Relaxed surfaces of RuRh3 (R-3m)

Miller indices refer to the conventional cell with roughly a = 2.7 Å, c = 26.2 Å. A slab's termination, or an adsorbate's site, needn't be the most stable one. Unless it was free, the lattice is the bulk crystal's, which may come from another functional.

A (0001) slab (6 Rh and 2 Ru atoms), relaxed in PBEsol with the first 4 atoms held:
8
Lattice="2.6683 0 0 -1.3341 2.3108 0 0 0 29.6691" pbc="T T F"
Ru 1.334 0.77 11.576
Rh 0 0 13.727
Rh 0 1.541 15.942
Rh 1.334 0.77 18.157
Rh 0 0 7.261
Rh 0 1.541 9.435
Ru 0 0 20.288
Rh 0 1.541 22.405

A (10-14) slab (21 Rh and 7 Ru atoms), relaxed in PBEsol:
28
Lattice="2.6683 0 0 0 9.2595 0 0 0 27.5158" pbc="T T F"
Rh 0 1.511 7.257
Rh 1.334 3.871 7.262
Rh 0 6.205 7.261
Ru 1.334 8.488 7.316
Ru 0 0.009 9.373
Rh 1.334 2.284 9.418
Rh 0 4.623 9.404
Rh 1.334 6.974 9.398
Ru 1.334 0.773 11.584
Rh 0 3.056 11.578
Rh 1.334 5.402 11.568
Rh 0 7.747 11.559
Rh 1.334 8.513 13.746
Ru 0 1.538 13.758
Rh 1.334 3.822 13.77
Rh 0 6.168 13.758
Rh 0 0.02 15.938
Ru 1.334 2.303 15.932
Rh 1.334 6.933 15.948
Rh 0 4.588 15.957
Rh 1.334 0.792 18.098
Ru 0 3.067 18.142
Rh 1.334 5.361 18.118
Rh 0 7.712 18.112
Ru 1.334 3.847 20.199
Rh 0 1.565 20.259
Rh 0 6.131 20.255
Rh 1.334 8.464 20.254

A (10-11) slab (42 Rh and 14 Ru atoms), relaxed in PBEsol:
56
Lattice="2.6683 0 0 0 17.5316 0 0 0 30.533" pbc="T T F"
Rh 0 13.106 7.336
Rh 0 6.636 7.883
Rh 1.334 15.32 7.863
Ru 1.334 8.754 8.487
Ru 0 17.5 8.465
Rh 0 10.968 8.878
Rh 1.334 2.204 8.968
Rh 0 4.469 9.466
Rh 1.334 13.238 9.546
Rh 1.334 6.736 10.1
Rh 0 15.526 10.125
Ru 1.334 0.22 10.648
Ru 0 8.991 10.669
Rh 0 2.419 11.247
Rh 1.334 11.183 11.229
Rh 1.334 4.685 11.782
Rh 0 13.456 11.82
Rh 0 6.96 12.379
Rh 1.334 15.73 12.395
Ru 0 0.4 12.976
Ru 1.334 9.167 12.968
Rh 1.334 2.609 13.527
Rh 0 11.378 13.529
Rh 0 4.888 14.084
Rh 1.334 13.655 14.139
Rh 1.334 7.165 14.698
Rh 0 15.926 14.699
Ru 1.334 0.609 15.266
Ru 0 9.375 15.266
Rh 0 2.824 15.833
Rh 1.334 11.585 15.835
Rh 1.334 5.095 16.394
Rh 0 13.862 16.449
Rh 0 7.372 17.004
Rh 1.334 16.14 17.006
Ru 0 0.818 17.557
Ru 1.334 9.583 17.565
Rh 1.334 3.02 18.138
Rh 0 11.789 18.154
Rh 0 5.294 18.713
Rh 1.334 14.065 18.751
Rh 1.334 7.567 19.304
Rh 0 16.331 19.286
Ru 1.334 0.998 19.885
Ru 0 9.759 19.864
Rh 0 3.224 20.408
Rh 1.334 12.014 20.433
Rh 1.334 5.512 20.987
Rh 0 14.281 21.067
Rh 1.334 16.546 21.565
Rh 0 7.782 21.655
Ru 1.334 9.996 22.046
Ru 0 1.25 22.068
Rh 1.334 3.43 22.67
Rh 0 12.114 22.65
Rh 0 5.644 23.197

A (10-17) slab (42 Rh and 14 Ru atoms), relaxed in PBEsol:
56
Lattice="2.6683 0 0 0 20.5249 0 0 0 28.1831" pbc="T T F"
Rh 0 11.061 7.317
Rh 1.334 8.819 7.77
Rh 0 19.037 7.79
Ru 0 6.626 8.304
Ru 1.334 16.881 8.304
Rh 1.334 4.39 8.721
Rh 0 14.665 8.71
Rh 1.334 12.381 9.127
Rh 0 2.125 9.205
Rh 0 10.061 9.702
Rh 1.334 20.361 9.663
Ru 0 18.108 10.141
Ru 1.334 7.822 10.161
Rh 0 5.587 10.657
Rh 1.334 15.85 10.657
Rh 0 13.549 11.122
Rh 1.334 3.294 11.154
Rh 0 1.011 11.634
Rh 1.334 11.273 11.641
Ru 0 9.044 12.133
Ru 1.334 19.314 12.128
Rh 1.334 6.811 12.603
Rh 0 17.077 12.587
Rh 0 4.519 13.106
Rh 1.334 14.79 13.1
Rh 1.334 2.231 13.625
Rh 0 12.506 13.597
Ru 0 0 14.092
Ru 1.334 10.262 14.092
Rh 0 8.019 14.586
Rh 1.334 18.294 14.558
Rh 1.334 5.735 15.083
Rh 0 16.006 15.077
Rh 0 3.448 15.596
Rh 1.334 13.714 15.58
Ru 1.334 1.211 16.055
Ru 0 11.481 16.05
Rh 1.334 9.252 16.542
Rh 0 19.514 16.549
Rh 1.334 17.231 17.029
Rh 0 6.976 17.061
Rh 1.334 4.675 17.526
Rh 0 14.938 17.526
Ru 0 2.417 18.042
Ru 1.334 12.702 18.022
Rh 1.334 0.164 18.52
Rh 0 10.464 18.481
Rh 0 18.4 18.978
Rh 1.334 8.144 19.056
Rh 0 5.86 19.473
Rh 1.334 16.135 19.462
Ru 1.334 3.644 19.879
Ru 0 13.899 19.879
Rh 0 1.488 20.393
Rh 1.334 11.706 20.413
Rh 0 9.464 20.866
